Relaxed point defects in CsBiMgSe3 (Cmcm)

Each is one defect in a periodic cell, named by the atoms that it adds and removes. Nearby atoms may have rearranged, and its site needn't be the most stable one. Unless it was free, the lattice is the bulk crystal's, which may come from another functional.

One Se vacancy (Bi10Cs10Mg10Se29), relaxed in r2SCAN+rVV10:
59
Lattice="0 0 11.2674 -10.7204 -7.9332 0 0 -15.8663 11.2674" pbc="T T T"
Se -2.132 -1.939 0.627
Cs -4.319 -4.093 2.712
Mg -8.557 -8.566 2.81
Se -6.413 -7.058 2.794
Se -8.56 -9.896 4.993
Se -4.275 -9.913 4.981
Se -2.161 -1.963 4.993
Bi 0 -0.04 5.636
Bi -6.405 -7.991 5.678
Bi -2.131 -8.007 5.691
Se -4.226 -6.063 6.282
Se 0 -6.028 6.267
Se -8.632 -16.786 8.441
Cs -4.289 -11.752 8.445
Cs -8.559 -11.726 8.44
Se -2.088 -8.853 8.441
Se -6.407 -8.83 8.425
Cs -2.162 -3.793 8.44
Se 0 -0.896 8.447
Mg -6.492 -15.276 8.508
Mg -8.565 -7.33 8.468
Mg -4.228 -7.343 8.508
Mg 0 -7.292 8.467
Se -6.406 -13.901 10.635
Se -2.155 -13.916 10.627
Se -4.314 -5.968 10.635
Se 0 -5.931 10.65
Bi -4.357 -15.775 11.285
Bi -6.363 -7.842 11.285
Bi 0 -0.061 11.29
Bi -8.804 -15.879 11.43
Bi -1.916 -7.946 11.43
Se -6.535 -17.767 11.902
Se -8.589 -9.872 11.895
Se -4.186 -9.834 11.902
Cs -6.402 -12.027 13.979
Cs -8.534 -20.06 14.082
Mg -6.454 -16.485 14.087
Mg -2.163 -16.499 14.077
Se -4.307 -14.991 14.062
Se 0 -15 14.087
Se -8.548 -14.89 14.074
Cs -2.187 -12.127 14.082
Mg -4.266 -8.552 14.087
Mg 0 -8.383 14.057
Se -2.172 -6.956 14.074
Cs 0 -4.072 14.09
Se 0 -9.928 16.048
Se -6.446 -17.846 16.248
Bi -4.315 -15.924 16.946
Bi -8.589 -15.94 16.958
Se -8.557 -21.904 17.527
Se -6.494 -13.996 17.549
Se -2.164 -13.971 17.527
Cs 0 -11.796 19.486
Cs -6.431 -19.685 19.713
Se -4.314 -16.763 19.692
Mg -2.155 -15.263 19.735
Se -8.565 -21.85 21.895
